Relaxed structures from a DFT study of the aqueous cleavage of the Si-O bond of Si(C2H5)(OH)2-OSiH3 (a cluster model of a low-k film or a silane's monolayer) by H3PO4; 3 further explicit waters

They can include metastable forms and fragments. Learned potentials proposed many of the starting structures.

The reactants' complex (2 C, 19 H, 10 O, 1 P and 2 Si atoms, singlet), relaxed in B3LYP-D4 in a continuum of water:
34
pbc="F F F"
C 2.369 1.907 -2.392
C 1.33 0.949 -3.001
Si 0.33 -0.004 -1.777
O -0.597 0.961 -0.792
O 1.353 -0.9 -0.835
O -0.744 -0.985 -2.515
Si -1.818 -2.23 -2.462
O -1.843 -2.112 2.828
P -0.92 -1.335 1.844
O -1.872 -0.283 1.152
O 0.084 -0.537 2.76
O -0.24 -2.238 0.876
O -3.215 -0.784 4.562
O 2.132 0.469 1.454
O 0.649 2.703 0.795
H 3.082 1.372 -1.745
H 1.889 2.687 -1.781
H 2.95 2.414 -3.179
H 0.627 1.502 -3.648
H 1.827 0.211 -3.657
H -0.139 1.678 -0.265
H 0.881 -1.518 -0.215
H -2.871 -1.96 -1.455
H -2.434 -2.349 -3.804
H -1.118 -3.492 -2.125
H -2.373 -1.565 3.507
H -1.445 0.227 0.393
H 0.893 -0.151 2.293
H -3.708 -0.061 4.14
H -2.64 -0.346 5.211
H 2.089 -0.012 0.595
H 3.025 0.332 1.806
H 1.325 2.061 1.108
H 1.146 3.388 0.323

The products' complex (2 C, 19 H, 10 O, 1 P and 2 Si atoms, singlet), relaxed in B3LYP-D4 in a continuum of water:
34
pbc="F F F"
C -1.976 -1.824 2.093
C -1.718 -0.373 2.536
Si -0.736 0.604 1.319
O -0.454 2.155 1.811
O 0.771 0.043 1.041
O 0.936 -1.715 -1.033
Si 0.933 -3.369 -0.872
O -0.679 2.079 -1.947
P -1.442 0.814 -1.668
O -2.939 1.112 -2.148
O -0.938 -0.464 -2.277
O -1.603 0.606 -0.098
O 1.824 3.371 0.869
O 1.785 2.371 -1.504
O 2.952 0.076 -1.603
H -1.032 -2.369 1.93
H -2.544 -1.862 1.15
H -2.551 -2.378 2.851
H -2.673 0.153 2.713
H -1.175 -0.352 3.498
H -1.19 2.703 2.123
H 0.892 -0.652 0.351
H 1.898 -3.691 0.202
H -0.423 -3.846 -0.507
H 1.353 -4.019 -2.138
H 2.287 -0.637 -1.445
H -3.533 0.342 -2.109
H 0.194 -1.267 -1.564
H 1.02 2.983 1.291
H 2.57 3.069 1.411
H 1.857 2.746 -0.554
H 0.774 2.23 -1.699
H 3.316 -0.099 -2.485
H 2.245 1.457 -1.538

An intermediate (2 C, 19 H, 10 O, 1 P and 2 Si atoms, singlet), relaxed in B3LYP-D4 in a continuum of water:
34
pbc="F F F"
C -1.479 -0.763 -2.646
C -1.057 -1.699 -1.5
Si -0.635 -0.767 0.057
O -2.47 -1.177 0.772
O -0.051 -1.574 1.395
O -1.118 0.799 0.265
Si -0.366 2.262 0.302
O 2.673 -1.527 0.867
P 2.453 -0.664 -0.326
O 3.354 0.619 -0.248
O 2.799 -1.389 -1.706
O 0.995 -0.23 -0.533
O -3.033 0.137 2.979
O -0.452 -0.185 3.775
O 3.001 2.31 -2.198
H -2.4 -0.211 -2.397
H -1.67 -1.325 -3.574
H -0.699 -0.016 -2.865
H -1.849 -2.44 -1.308
H -0.159 -2.266 -1.796
H -2.726 -0.671 1.608
H 3.709 -1.729 -1.767
H 0.766 2.262 1.259
H -1.376 3.252 0.746
H 0.126 2.652 -1.043
H 0.926 -1.7 1.395
H 3.232 1.288 -1
H -2.647 -2.115 0.949
H -2.121 0.145 3.368
H -3.243 1.064 2.79
H -0.246 -0.697 2.958
H 0.105 0.606 3.72
H 2.092 2.651 -2.157
H 3.566 3.097 -2.136

An intermediate (2 C, 19 H, 10 O, 1 P and 2 Si atoms, singlet), relaxed in B3LYP-D4 in a continuum of water:
34
pbc="F F F"
C 2.647 -0.99 -0.602
C 1.39 -1.446 0.158
Si 0.644 -0.093 1.224
O -0.975 -0.23 1.731
O 1.456 1.393 1.381
O 1.213 -0.623 2.789
Si 2.251 -1.656 3.491
O 0.659 3.062 -0.41
P -0.436 2.043 -0.922
O -0.198 2.046 -2.484
O -1.836 2.495 -0.597
O -0.093 0.664 -0.366
O -2.137 0.658 -3.675
O -3.278 -0.92 -1.656
O -3.042 0.532 0.459
H 3.05 -1.794 -1.239
H 3.448 -0.685 0.09
H 2.43 -0.128 -1.253
H 1.631 -2.328 0.775
H 0.624 -1.779 -0.562
H -1.06 -0.586 2.629
H 1.943 1.484 2.212
H 3.598 -1.609 2.857
H 1.768 -3.062 3.419
H 2.401 -1.295 4.926
H 1.141 2.62 0.357
H -2.83 1.22 -4.06
H -3.159 -0.094 -0.346
H -0.915 1.563 -2.99
H -1.814 0.118 -4.415
H -2.86 -0.401 -2.384
H -2.759 -1.738 -1.596
H -2.254 0.162 1.009
H -2.648 1.396 0.049

A reactant or product on its own (2 C, 9 H, 6 O, 1 P and 1 Si atoms, singlet), relaxed in B3LYP-D4 in a continuum of water:
19
pbc="F F F"
C -2.288 0.065 1.045
C -1.277 -1.076 1.244
Si 0.206 -0.95 0.169
O 1.244 -2.155 0.53
O -0.099 -0.835 -1.449
O 0.961 0.527 0.422
P 1.496 1.707 -0.453
O 1.622 2.992 0.249
O 0.521 1.829 -1.693
O 2.864 1.096 -0.981
H -1.834 1.047 1.253
H -3.152 -0.053 1.717
H -2.671 0.089 0.012
H -1.748 -2.056 1.049
H -0.928 -1.114 2.291
H 2.075 -2.252 0.039
H -0.596 -1.517 -1.924
H 0.195 0.953 -2.009
H 3.41 1.702 -1.512
